Relaxed structures from a DFT study of Co on Ga's site in GaN (P63mc)

They can include metastable forms and reference structures, such as a clean host or a free molecule. Learned potentials proposed many of the starting structures, and made any amorphous part.

A periodic cell (CoGa149N150, charge +1, net moment 5 μB), relaxed in HSE06:
300
Lattice="15.9242 0 0 -7.9621 13.7908 0 0 0 15.534" pbc="T T T"
Co -0.001 1.839 0.001
Ga 9.552 1.84 -0.002
Ga 3.2 1.856 0.009
Ga 12.723 1.856 0.009
Ga -1.616 4.602 0.009
Ga 1.614 4.602 0.009
Ga 4.785 4.602 -0.001
Ga 11.138 4.602 -0.001
Ga -0.001 7.357 0.001
Ga -1.592 10.114 -0.001
Ga 1.591 10.114 -0.001
Ga 4.777 10.111 -0.002
Ga 7.962 10.103 -0.001
Ga -6.377 12.849 0.009
Ga 6.376 12.849 0.009
Ga -3.184 12.87 0.001
Ga -0.001 12.87 -0.001
Ga 3.182 12.87 0.001
N -0.001 1.839 1.897
N 3.185 1.84 1.951
N 6.369 1.839 1.95
N 9.554 1.839 1.95
N 12.738 1.84 1.951
N -1.595 4.596 1.951
N 1.593 4.596 1.951
N 4.776 4.597 1.951
N 7.961 4.597 1.951
N 11.147 4.596 1.951
N -3.186 7.354 1.95
N -0.001 7.354 1.952
N 3.184 7.354 1.95
N 6.369 7.355 1.951
N 9.554 7.355 1.951
N -4.778 10.113 1.95
N -1.593 10.113 1.951
N 1.592 10.113 1.951
N 4.777 10.113 1.95
N 7.961 10.114 1.951
N -6.371 12.87 1.951
N -3.186 12.872 1.952
N -0.001 12.871 1.951
N 3.185 12.872 1.952
N 6.37 12.87 1.951
Ga 1.614 0.906 2.587
Ga 4.784 0.916 2.591
Ga 7.961 0.918 2.588
Ga 11.139 0.916 2.591
Ga 14.308 0.906 2.587
Ga -0.001 3.704 2.587
Ga 3.19 3.681 2.595
Ga 6.371 3.678 2.589
Ga 9.552 3.678 2.589
Ga 12.733 3.681 2.595
Ga -1.594 6.444 2.591
Ga 1.593 6.444 2.591
Ga 4.778 6.437 2.589
Ga 7.961 6.436 2.588
Ga 11.145 6.437 2.589
Ga -3.185 9.194 2.588
Ga -0.001 9.196 2.589
Ga 3.183 9.194 2.588
Ga 6.369 9.192 2.589
Ga 9.554 9.192 2.589
Ga -4.771 11.947 2.591
Ga 4.77 11.947 2.591
Ga 7.961 11.945 2.595
Ga -1.591 11.951 2.589
Ga 1.59 11.951 2.589
N 1.588 0.922 4.53
N 4.775 0.919 4.541
N 7.961 0.919 4.54
N 11.148 0.919 4.541
N 14.335 0.922 4.53
N -0.001 3.673 4.53
N 3.184 3.677 4.542
N 6.369 3.677 4.541
N 9.554 3.677 4.541
N 12.739 3.677 4.542
N -1.592 6.434 4.541
N 1.591 6.434 4.541
N 4.776 6.435 4.541
N 7.962 6.436 4.54
N 11.147 6.435 4.541
N -3.186 9.194 4.54
N -0.001 9.193 4.541
N 3.184 9.194 4.54
N 6.369 9.194 4.541
N 9.554 9.194 4.541
N -4.779 11.953 4.541
N -1.593 11.952 4.541
N 1.592 11.952 4.541
N 4.777 11.953 4.541
N 7.962 11.952 4.542
Ga -0.001 1.839 5.179
Ga 3.187 1.84 5.178
Ga 6.37 1.839 5.178
Ga 9.553 1.839 5.178
Ga 12.736 1.84 5.178
Ga -1.595 4.598 5.178
Ga 1.594 4.598 5.178
Ga 4.779 4.598 5.179
Ga 7.961 4.597 5.177
Ga 11.144 4.598 5.179
Ga -3.186 7.356 5.178
Ga -0.001 7.356 5.179
Ga 3.185 7.356 5.178
Ga 6.37 7.355 5.177
Ga 9.553 7.355 5.177
Ga -4.778 10.112 5.178
Ga -1.593 10.113 5.178
Ga 1.592 10.113 5.178
Ga 4.777 10.112 5.178
Ga 7.961 10.11 5.179
Ga -6.37 12.868 5.178
Ga -3.184 12.87 5.179
Ga -0.001 12.871 5.178
Ga 3.183 12.87 5.179
Ga 6.369 12.868 5.178
N -0.001 1.839 7.129
N 3.183 1.838 7.129
N 6.369 1.838 7.13
N 9.554 1.838 7.13
N 12.74 1.838 7.129
N -1.592 4.596 7.129
N 1.591 4.596 7.129
N 4.776 4.596 7.131
N 7.961 4.597 7.13
N 11.147 4.596 7.131
N -3.185 7.355 7.13
N -0.001 7.354 7.131
N 3.184 7.355 7.13
N 6.369 7.355 7.13
N 9.554 7.355 7.13
N -4.778 10.114 7.13
N -1.593 10.113 7.13
N 1.592 10.113 7.13
N 4.777 10.113 7.13
N 7.961 10.114 7.131
N -6.371 12.872 7.129
N -3.186 12.871 7.131
N -0.001 12.871 7.13
N 3.185 12.871 7.131
N 6.369 12.872 7.129
Ga 1.593 0.918 7.765
Ga 4.778 0.919 7.765
Ga 7.961 0.919 7.766
Ga 11.145 0.919 7.765
Ga 14.33 0.918 7.765
Ga -0.001 3.679 7.764
Ga 3.185 3.678 7.765
Ga 6.37 3.677 7.766
Ga 9.553 3.677 7.766
Ga 12.738 3.678 7.765
Ga -1.593 6.437 7.765
Ga 1.592 6.437 7.765
Ga 4.777 6.436 7.766
Ga 7.961 6.435 7.765
Ga 11.146 6.436 7.766
Ga -3.185 9.194 7.766
Ga -0.001 9.194 7.765
Ga 3.184 9.194 7.766
Ga 6.369 9.193 7.766
Ga 9.554 9.193 7.766
Ga -4.777 11.951 7.765
Ga -1.592 11.951 7.765
Ga 1.591 11.951 7.765
Ga 4.776 11.951 7.765
Ga 7.961 11.951 7.765
N 1.593 0.919 9.72
N 4.776 0.92 9.72
N 7.961 0.919 9.719
N 11.147 0.92 9.72
N 14.33 0.919 9.72
N -0.001 3.678 9.72
N 3.183 3.677 9.721
N 6.369 3.677 9.719
N 9.554 3.677 9.719
N 12.74 3.677 9.721
N -1.593 6.434 9.72
N 1.592 6.434 9.72
N 4.776 6.436 9.719
N 7.961 6.436 9.719
N 11.147 6.436 9.719
N -3.185 9.194 9.719
N -0.001 9.193 9.719
N 3.184 9.194 9.719
N 6.369 9.194 9.719
N 9.554 9.194 9.719
N -4.779 11.952 9.72
N -1.593 11.952 9.719
N 1.592 11.952 9.719
N 4.778 11.952 9.72
N 7.961 11.953 9.721
Ga -0.001 1.839 10.338
Ga 3.186 1.839 10.351
Ga 6.37 1.839 10.353
Ga 9.553 1.839 10.353
Ga 12.737 1.839 10.351
Ga -1.594 4.598 10.351
Ga 1.593 4.598 10.351
Ga 4.779 4.598 10.352
Ga 7.961 4.597 10.353
Ga 11.144 4.598 10.352
Ga -3.186 7.356 10.353
Ga -0.001 7.356 10.353
Ga 3.185 7.356 10.353
Ga 6.37 7.355 10.353
Ga 9.553 7.355 10.353
Ga -4.778 10.112 10.353
Ga -1.593 10.113 10.353
Ga 1.592 10.113 10.353
Ga 4.776 10.112 10.353
Ga 7.961 10.111 10.352
Ga -6.37 12.869 10.351
Ga -3.184 12.871 10.353
Ga -0.001 12.871 10.353
Ga 3.183 12.871 10.353
Ga 6.368 12.869 10.351
N -0.001 1.839 12.299
N 3.181 1.838 12.314
N 6.368 1.838 12.309
N 9.555 1.838 12.309
N 12.742 1.838 12.314
N -1.591 4.594 12.314
N 1.59 4.594 12.314
N 4.776 4.597 12.307
N 7.961 4.597 12.307
N 11.147 4.597 12.307
N -3.184 7.354 12.309
N -0.001 7.354 12.308
N 3.183 7.354 12.309
N 6.369 7.355 12.307
N 9.554 7.355 12.307
N -4.778 10.114 12.309
N -1.593 10.113 12.308
N 1.592 10.113 12.308
N 4.777 10.114 12.309
N 7.961 10.113 12.307
N -6.372 12.875 12.314
N -3.186 12.872 12.308
N -0.001 12.871 12.308
N 3.185 12.872 12.308
N 6.37 12.875 12.314
Ga 1.588 0.922 12.919
Ga 4.779 0.917 12.94
Ga 7.961 0.918 12.941
Ga 11.144 0.917 12.94
Ga 14.335 0.922 12.919
Ga -0.001 3.672 12.919
Ga 3.189 3.68 12.94
Ga 6.37 3.678 12.941
Ga 9.552 3.678 12.941
Ga 12.734 3.68 12.94
Ga -1.592 6.438 12.94
Ga 1.591 6.438 12.94
Ga 4.778 6.437 12.941
Ga 7.961 6.436 12.942
Ga 11.145 6.437 12.941
Ga -3.185 9.194 12.941
Ga -0.001 9.195 12.942
Ga 3.183 9.194 12.941
Ga 6.369 9.192 12.941
Ga 9.554 9.192 12.941
Ga 7.961 11.947 12.94
Ga -4.775 11.951 12.94
Ga -1.592 11.951 12.942
Ga 1.591 11.951 12.942
Ga 4.774 11.951 12.94
N 1.558 0.939 14.911
N 4.767 0.92 14.897
N 7.961 0.918 14.896
N 11.156 0.92 14.897
N 14.365 0.939 14.911
N -0.001 3.638 14.911
N 3.185 3.678 14.896
N 6.369 3.676 14.896
N 9.554 3.676 14.896
N 12.738 3.678 14.896
N -1.588 6.427 14.897
N 1.587 6.427 14.897
N 4.776 6.436 14.896
N 7.961 6.436 14.896
N 11.147 6.436 14.896
N -3.185 9.194 14.895
N -0.001 9.192 14.896
N 3.184 9.194 14.896
N 6.368 9.194 14.896
N 9.555 9.194 14.896
N -4.783 11.96 14.897
N -1.595 11.953 14.896
N 1.594 11.953 14.896
N 4.782 11.96 14.897
N 7.961 11.95 14.896
Ga 6.371 1.84 15.532
Ga 7.962 4.598 15.532
Ga -3.188 7.356 15.532
Ga 3.186 7.356 15.532
Ga 6.37 7.354 15.532
Ga 9.553 7.355 15.532
Ga -4.778 10.111 15.532

A periodic cell (CoGa149N150, net moment 4 μB), relaxed in HSE06:
300
Lattice="15.9242 0 0 -7.9621 13.7908 0 0 0 15.534" pbc="T T T"
Ga -1.598 4.6 0.004
Ga 1.597 4.6 0.004
Ga 4.777 4.595 -0.001
Ga 7.961 4.595 -0.001
Ga 11.146 4.595 -0.001
Ga -3.187 7.356 0
Ga -0.001 7.356 0
Ga 3.185 7.356 0
Ga 6.369 7.353 -0.001
Ga 9.554 7.353 -0.001
Ga -4.778 10.112 -0.001
Ga -1.593 10.114 -0.001
Ga 1.592 10.114 -0.001
Ga 4.777 10.112 -0.001
Ga 7.961 10.109 -0.001
Ga -6.374 12.866 0.001
Ga -0.001 12.871 -0.002
Ga 6.372 12.866 0.001
N -0.001 1.85 1.946
N 3.185 1.84 1.949
N 12.738 1.84 1.949
N 6.369 1.838 1.952
N 9.554 1.838 1.952
N -1.596 4.602 1.955
N 1.594 4.602 1.955
N 4.777 4.597 1.952
N 7.961 4.596 1.952
N 11.146 4.597 1.952
N -3.187 7.357 1.953
N -0.001 7.357 1.953
N 3.185 7.357 1.953
N 6.369 7.355 1.952
N 9.554 7.355 1.952
N -4.779 10.114 1.952
N -1.593 10.114 1.952
N 1.592 10.114 1.952
N 4.777 10.114 1.952
N 7.961 10.113 1.952
N -6.371 12.872 1.953
N -3.186 12.871 1.952
N -0.001 12.871 1.952
N 3.185 12.871 1.952
N 6.37 12.872 1.953
Ga 1.59 0.925 2.58
Ga 4.776 0.919 2.586
Ga 7.961 0.919 2.587
Ga 11.147 0.919 2.586
Ga 14.333 0.925 2.58
Ga -0.001 3.685 2.586
Ga 3.184 3.678 2.588
Ga 6.369 3.677 2.588
Ga 9.554 3.677 2.588
Ga 12.738 3.678 2.588
Ga -1.594 6.439 2.59
Ga 1.593 6.439 2.59
Ga 4.777 6.436 2.588
Ga 7.961 6.435 2.588
Ga 11.146 6.436 2.588
Ga -3.186 9.195 2.588
Ga -0.001 9.195 2.588
Ga 3.185 9.195 2.588
Ga 6.369 9.194 2.588
Ga 9.554 9.193 2.588
Ga -4.779 11.953 2.588
Ga -1.593 11.953 2.587
Ga 1.592 11.953 2.587
Ga 4.778 11.953 2.588
Ga 7.961 11.952 2.588
N 1.591 0.92 4.537
N 4.776 0.92 4.54
N 7.961 0.92 4.541
N 11.147 0.92 4.54
N 14.331 0.92 4.537
N -0.001 3.68 4.541
N 3.184 3.678 4.541
N 6.369 3.677 4.541
N 9.554 3.677 4.541
N 12.739 3.678 4.541
N -1.593 6.437 4.542
N 1.592 6.437 4.542
N 4.777 6.436 4.542
N 7.961 6.435 4.541
N 11.146 6.436 4.542
N -3.186 9.194 4.542
N -0.001 9.195 4.542
N 3.184 9.194 4.542
N 6.369 9.194 4.541
N 9.554 9.194 4.541
N -4.778 11.952 4.541
N -1.593 11.952 4.541
N 1.592 11.952 4.541
N 4.777 11.952 4.541
N 7.961 11.952 4.541
Ga -0.001 1.84 5.173
Ga 3.183 1.839 5.175
Ga 6.369 1.839 5.176
Ga 9.554 1.839 5.176
Ga 12.739 1.839 5.175
Ga -1.594 4.598 5.177
Ga 1.592 4.598 5.176
Ga 4.777 4.597 5.177
Ga 7.961 4.597 5.177
Ga 11.146 4.597 5.177
Ga -3.186 7.356 5.178
Ga -0.001 7.356 5.178
Ga 3.185 7.356 5.178
Ga 6.369 7.355 5.177
Ga 9.554 7.355 5.177
Ga -4.778 10.114 5.177
Ga -1.593 10.114 5.177
Ga 1.592 10.114 5.177
Ga 4.777 10.114 5.177
Ga 7.961 10.113 5.176
Ga -6.371 12.873 5.174
Ga -3.186 12.872 5.176
Ga -0.001 12.872 5.176
Ga 3.184 12.872 5.176
Ga 6.369 12.873 5.174
N -0.001 1.839 7.128
N 3.184 1.839 7.129
N 6.369 1.838 7.13
N 9.554 1.838 7.13
N 12.739 1.839 7.129
N -1.593 4.597 7.13
N 1.592 4.597 7.13
N 4.777 4.597 7.13
N 7.961 4.596 7.13
N 11.146 4.597 7.13
N -3.186 7.355 7.131
N -0.001 7.355 7.131
N 3.184 7.355 7.131
N 6.369 7.355 7.13
N 9.554 7.355 7.13
N -4.778 10.113 7.13
N -1.593 10.113 7.13
N 1.592 10.113 7.13
N 4.777 10.113 7.13
N 7.961 10.113 7.13
N -6.37 12.872 7.128
N -3.185 12.871 7.129
N -0.001 12.871 7.13
N 3.184 12.871 7.129
N 6.369 12.872 7.128
Ga 1.591 0.919 7.764
Ga 4.776 0.919 7.765
Ga 7.961 0.919 7.765
Ga 11.147 0.919 7.765
Ga 14.332 0.919 7.764
Ga -0.001 3.678 7.764
Ga 3.184 3.677 7.765
Ga 6.369 3.677 7.766
Ga 9.554 3.677 7.766
Ga 12.739 3.677 7.765
Ga -1.593 6.436 7.767
Ga 1.592 6.436 7.767
Ga 4.777 6.435 7.766
Ga 7.961 6.435 7.766
Ga 11.146 6.435 7.766
Ga -3.186 9.194 7.766
Ga -0.001 9.194 7.766
Ga 3.184 9.194 7.766
Ga 6.369 9.193 7.766
Ga 9.554 9.193 7.766
Ga -4.778 11.952 7.765
Ga -1.593 11.952 7.766
Ga 1.592 11.952 7.766
Ga 4.777 11.952 7.765
Ga 7.961 11.952 7.764
N 1.592 0.919 9.717
N 4.776 0.919 9.718
N 7.961 0.919 9.719
N 11.146 0.919 9.718
N 14.331 0.919 9.717
N -0.001 3.678 9.718
N 3.183 3.677 9.719
N 6.369 3.677 9.719
N 9.554 3.677 9.719
N 12.74 3.677 9.719
N -1.593 6.435 9.721
N 1.592 6.435 9.721
N 4.776 6.435 9.719
N 7.961 6.435 9.719
N 11.146 6.435 9.719
N -3.185 9.193 9.719
N -0.001 9.193 9.72
N 3.184 9.193 9.719
N 6.369 9.193 9.719
N 9.554 9.193 9.719
N -4.778 11.951 9.718
N -1.593 11.952 9.719
N 1.592 11.952 9.719
N 4.777 11.951 9.718
N 7.961 11.951 9.717
Ga -0.001 1.839 10.352
Ga 3.184 1.838 10.353
Ga 6.369 1.838 10.355
Ga 9.554 1.838 10.355
Ga 12.739 1.838 10.353
Ga -1.592 4.596 10.356
Ga 1.591 4.596 10.356
Ga 4.776 4.596 10.355
Ga 7.961 4.596 10.355
Ga 11.147 4.596 10.355
Ga -3.185 7.355 10.355
Ga -0.001 7.355 10.356
Ga 3.184 7.355 10.355
Ga 6.369 7.354 10.355
Ga 9.554 7.354 10.355
Ga -4.778 10.113 10.354
Ga -1.593 10.113 10.355
Ga 1.592 10.113 10.355
Ga 4.777 10.113 10.354
Ga 7.961 10.112 10.354
Ga -6.371 12.87 10.352
Ga -3.186 12.871 10.354
Ga -0.001 12.871 10.355
Ga 3.185 12.871 10.354
Ga 6.369 12.87 10.352
N -0.001 1.839 12.305
N 3.184 1.839 12.306
N 6.368 1.838 12.308
N 9.554 1.838 12.308
N 12.739 1.839 12.306
N -1.591 4.595 12.312
N 1.59 4.595 12.312
N 4.776 4.596 12.308
N 7.961 4.596 12.308
N 11.147 4.596 12.308
N -3.185 7.354 12.309
N -0.001 7.355 12.309
N 3.184 7.354 12.309
N 6.369 7.354 12.308
N 9.554 7.354 12.308
N -4.778 10.112 12.308
N -1.593 10.113 12.308
N 1.592 10.113 12.308
N 4.777 10.112 12.308
N 7.961 10.111 12.307
N -6.371 12.869 12.305
N -3.186 12.871 12.308
N -0.001 12.871 12.308
N 3.185 12.871 12.308
N 6.37 12.869 12.305
Ga 1.591 0.917 12.939
Ga 4.775 0.919 12.943
Ga 7.961 0.919 12.943
Ga 11.148 0.919 12.943
Ga 14.332 0.918 12.939
Ga -0.001 3.674 12.95
Ga 3.184 3.676 12.944
Ga 6.369 3.676 12.943
Ga 9.554 3.676 12.943
Ga 12.739 3.676 12.944
Ga -1.593 6.435 12.945
Ga 1.591 6.435 12.946
Ga 4.776 6.435 12.944
Ga 7.961 6.434 12.944
Ga 11.147 6.435 12.944
Ga -3.186 9.193 12.944
Ga -0.001 9.194 12.944
Ga 3.184 9.193 12.944
Ga 6.369 9.192 12.943
Ga 9.554 9.192 12.943
Ga 7.961 11.95 12.943
Ga -4.779 11.951 12.944
Ga -1.594 11.952 12.944
Ga 1.592 11.952 12.944
Ga 4.778 11.951 12.944
N 1.584 0.907 14.889
N 4.772 0.919 14.897
N 7.961 0.919 14.897
N 11.151 0.919 14.897
N 14.339 0.907 14.889
N -0.001 3.687 14.913
N 3.184 3.676 14.897
N 6.369 3.676 14.897
N 9.554 3.676 14.897
N 12.739 3.676 14.897
N -1.594 6.438 14.899
N 1.593 6.438 14.899
N 4.776 6.434 14.897
N 7.961 6.434 14.897
N 11.147 6.434 14.897
N -3.186 9.194 14.897
N -0.001 9.194 14.898
N 3.184 9.194 14.897
N 6.369 9.191 14.897
N 9.554 9.191 14.897
N -4.779 11.949 14.897
N 4.777 11.949 14.897
N 7.961 11.945 14.896
N -1.594 11.953 14.897
N 1.593 11.953 14.897
Co -0.001 1.845 15.521
Ga 3.176 1.838 15.532
Ga 6.367 1.838 15.532
Ga 9.556 1.838 15.532
Ga 12.747 1.838 15.532
Ga -3.188 12.871 15.532
Ga 3.186 12.871 15.532

A periodic cell (CoGa149N150, charge -1, net moment 3 μB), relaxed in HSE06:
300
Lattice="15.9242 0 0 -7.9621 13.7908 0 0 0 15.534" pbc="T T T"
Ga 6.37 1.839 0
Ga 9.553 1.839 0
Ga 7.961 4.597 -0.001
Ga -3.186 7.356 0
Ga 3.185 7.356 0
Ga 6.369 7.355 -0.001
Ga 9.554 7.355 -0.001
Ga -4.777 10.112 0
Ga 4.776 10.112 0
N -0.001 1.839 2.027
N 3.188 1.838 1.953
N 6.371 1.839 1.955
N 9.552 1.839 1.955
N 12.735 1.838 1.953
N -1.595 4.6 1.953
N 1.593 4.6 1.953
N 4.777 4.597 1.953
N 7.961 4.597 1.954
N 11.145 4.597 1.953
N -3.187 7.356 1.955
N -0.001 7.356 1.952
N 3.186 7.356 1.955
N 6.369 7.355 1.954
N 9.553 7.355 1.954
N -4.777 10.111 1.955
N -1.593 10.113 1.953
N 1.592 10.113 1.953
N 4.776 10.111 1.955
N 7.961 10.112 1.953
N -6.368 12.868 1.953
N -3.184 12.871 1.952
N -0.001 12.871 1.953
N 3.183 12.871 1.952
N 6.367 12.868 1.953
Ga 1.579 0.927 2.582
Ga 4.772 0.921 2.585
Ga 7.961 0.92 2.588
Ga 11.15 0.921 2.585
Ga 14.344 0.927 2.582
Ga -0.001 3.662 2.582
Ga 3.179 3.674 2.582
Ga 6.368 3.677 2.587
Ga 9.555 3.677 2.587
Ga 12.744 3.674 2.582
Ga -1.593 6.431 2.585
Ga 1.591 6.431 2.585
Ga 4.776 6.434 2.587
Ga 7.961 6.435 2.588
Ga 11.147 6.434 2.587
Ga -3.186 9.193 2.588
Ga -0.001 9.192 2.586
Ga 3.185 9.193 2.588
Ga 6.37 9.195 2.587
Ga 9.553 9.195 2.587
Ga -4.781 11.955 2.585
Ga -1.594 11.953 2.586
Ga 1.593 11.953 2.586
Ga 4.78 11.955 2.585
Ga 7.961 11.958 2.582
N 4.78 0.919 4.541
N 7.961 0.919 4.543
N 11.143 0.919 4.541
N 3.185 3.678 4.541
N 6.37 3.678 4.542
N 9.553 3.678 4.542
N 12.738 3.678 4.541
N -1.594 6.438 4.541
N 1.593 6.438 4.541
N 4.777 6.436 4.542
N 7.961 6.435 4.542
N 11.146 6.436 4.542
N -3.185 9.194 4.543
N -0.001 9.194 4.541
N 3.184 9.194 4.543
N 6.369 9.193 4.542
N 9.554 9.193 4.542
N -4.776 11.949 4.541
N 4.775 11.949 4.541
N -1.592 11.951 4.541
N 1.591 11.951 4.541
N 7.961 11.951 4.541
N 1.6 0.914 4.552
N 14.322 0.914 4.552
N -0.001 3.687 4.552
Ga -0.001 1.839 5.16
Ga 3.184 1.837 5.175
Ga 6.369 1.838 5.176
Ga 9.554 1.838 5.176
Ga 12.739 1.837 5.175
Ga -1.592 4.597 5.175
Ga 1.59 4.597 5.175
Ga 4.775 4.596 5.175
Ga 7.961 4.596 5.177
Ga 11.148 4.596 5.175
Ga -3.185 7.355 5.176
Ga -0.001 7.354 5.175
Ga 3.184 7.355 5.176
Ga 6.369 7.355 5.177
Ga 9.554 7.355 5.177
Ga -4.778 10.114 5.176
Ga -1.593 10.113 5.176
Ga 1.592 10.113 5.176
Ga 4.776 10.114 5.176
Ga 7.961 10.115 5.175
Ga -6.37 12.872 5.175
Ga -3.186 12.872 5.175
Ga -0.001 12.871 5.176
Ga 3.185 12.872 5.175
Ga 6.368 12.872 5.175
N -0.001 1.839 7.123
N 3.187 1.839 7.13
N 6.37 1.839 7.13
N 9.553 1.839 7.13
N 12.736 1.839 7.131
N -1.595 4.599 7.131
N 1.594 4.599 7.131
N 4.778 4.598 7.129
N 7.961 4.597 7.131
N 11.145 4.598 7.129
N -3.186 7.355 7.13
N -0.001 7.356 7.129
N 3.185 7.355 7.13
N 6.369 7.355 7.131
N 9.554 7.355 7.131
N -4.778 10.112 7.13
N -1.593 10.113 7.131
N 1.592 10.113 7.131
N 4.776 10.112 7.13
N 7.961 10.111 7.129
N -6.37 12.869 7.131
N -3.185 12.871 7.129
N -0.001 12.871 7.131
N 3.183 12.871 7.129
N 6.368 12.869 7.131
Ga 1.59 0.92 7.761
Ga 4.776 0.919 7.765
Ga 7.961 0.92 7.766
Ga 11.147 0.919 7.765
Ga 14.333 0.92 7.761
Ga -0.001 3.675 7.761
Ga 3.184 3.677 7.764
Ga 6.369 3.677 7.766
Ga 9.554 3.677 7.766
Ga 12.739 3.677 7.764
Ga -1.593 6.435 7.765
Ga 1.592 6.435 7.765
Ga 4.776 6.435 7.766
Ga 7.961 6.435 7.767
Ga 11.147 6.435 7.766
Ga -3.186 9.193 7.766
Ga -0.001 9.193 7.767
Ga 3.184 9.193 7.766
Ga 6.369 9.194 7.766
Ga 9.554 9.194 7.766
Ga -4.778 11.952 7.765
Ga -1.594 11.952 7.767
Ga 1.592 11.952 7.767
Ga 4.777 11.952 7.765
Ga 7.961 11.952 7.764
N 1.592 0.919 9.713
N 4.778 0.918 9.717
N 7.961 0.919 9.719
N 11.145 0.918 9.717
N 14.331 0.919 9.713
N -0.001 3.677 9.713
N 3.186 3.678 9.714
N 6.369 3.677 9.719
N 9.554 3.677 9.719
N 12.737 3.678 9.714
N -1.593 6.437 9.717
N 1.592 6.437 9.717
N 4.777 6.436 9.719
N 7.961 6.435 9.72
N 11.146 6.436 9.719
N -3.185 9.194 9.719
N -0.001 9.194 9.72
N 3.184 9.194 9.719
N 6.369 9.193 9.719
N 9.554 9.193 9.719
N 7.961 11.95 9.714
N -4.776 11.951 9.717
N -1.593 11.952 9.72
N 1.592 11.952 9.72
N 4.775 11.951 9.717
Ga -0.001 1.839 10.362
Ga 3.182 1.839 10.354
Ga 6.368 1.838 10.356
Ga 9.555 1.838 10.356
Ga 12.74 1.839 10.354
Ga -1.592 4.595 10.354
Ga 1.591 4.595 10.354
Ga 4.775 4.596 10.357
Ga 7.961 4.596 10.356
Ga 11.148 4.596 10.357
Ga -3.185 7.354 10.356
Ga -0.001 7.353 10.357
Ga 3.183 7.354 10.356
Ga 6.368 7.355 10.356
Ga 9.554 7.355 10.356
Ga -4.778 10.114 10.356
Ga -1.593 10.113 10.357
Ga 1.592 10.113 10.357
Ga 4.777 10.114 10.356
Ga 7.961 10.115 10.357
Ga -6.371 12.873 10.354
Ga -3.187 12.872 10.357
Ga -0.001 12.871 10.357
Ga 3.186 12.872 10.357
Ga 6.37 12.873 10.354
N -0.001 1.839 12.305
N 3.189 1.841 12.298
N 6.37 1.839 12.307
N 9.553 1.839 12.307
N 12.734 1.841 12.298
N -1.598 4.599 12.298
N 1.596 4.599 12.298
N 4.778 4.598 12.308
N 7.961 4.597 12.309
N 11.145 4.598 12.308
N -3.186 7.356 12.307
N -0.001 7.354 12.309
N 3.185 7.356 12.307
N 6.369 7.355 12.309
N 9.554 7.355 12.309
N -4.778 10.112 12.307
N -1.593 10.113 12.309
N 1.592 10.113 12.309
N 4.776 10.112 12.307
N 7.961 10.111 12.308
N -6.371 12.866 12.298
N -3.186 12.871 12.309
N -0.001 12.871 12.309
N 3.185 12.871 12.309
N 6.369 12.866 12.298
Ga 4.772 0.922 12.948
Ga 7.961 0.92 12.946
Ga 11.15 0.922 12.948
Ga 3.18 3.675 12.946
Ga 6.368 3.677 12.946
Ga 9.555 3.677 12.946
Ga 12.743 3.675 12.945
Ga -1.593 6.43 12.948
Ga 1.592 6.43 12.948
Ga 4.776 6.435 12.946
Ga 7.961 6.435 12.945
Ga 11.147 6.435 12.946
Ga -3.186 9.193 12.946
Ga -0.001 9.192 12.946
Ga 3.185 9.193 12.946
Ga 6.369 9.195 12.946
Ga 9.554 9.195 12.946
Ga -4.782 11.954 12.948
Ga -1.595 11.953 12.946
Ga 1.593 11.953 12.946
Ga 4.781 11.954 12.948
Ga 7.961 11.956 12.946
Ga 1.594 0.918 12.96
Ga 14.329 0.918 12.96
Ga -0.001 3.679 12.96
N 1.652 0.884 14.873
N 4.792 0.92 14.898
N 7.961 0.92 14.898
N 11.131 0.92 14.898
N 14.27 0.884 14.873
N -0.001 3.747 14.873
N 3.187 3.679 14.896
N 6.371 3.679 14.898
N 9.552 3.679 14.898
N 12.736 3.679 14.896
N -1.602 6.448 14.898
N 1.6 6.448 14.898
N 4.779 6.436 14.898
N 7.961 6.435 14.898
N 11.144 6.436 14.898
N -3.186 9.193 14.898
N -0.001 9.195 14.898
N 3.185 9.193 14.898
N 6.37 9.191 14.898
N 9.553 9.191 14.898
N -4.771 11.938 14.898
N 4.77 11.938 14.898
N 7.961 11.949 14.896
N -1.592 11.951 14.898
N 1.59 11.951 14.898
Co -0.001 1.839 15.529
Ga 3.174 1.829 15.526
Ga 12.749 1.829 15.526
Ga -1.579 4.592 15.526
Ga 1.578 4.592 15.526
Ga 4.771 4.594 15.532
Ga 11.151 4.594 15.532
Ga -0.001 7.351 15.529
Ga -1.594 10.113 15.532
Ga 1.592 10.113 15.532
Ga 7.961 10.119 15.532
Ga -6.367 12.885 15.526
Ga -3.189 12.873 15.529
Ga -0.001 12.872 15.532
Ga 3.188 12.873 15.529
Ga 6.366 12.885 15.526
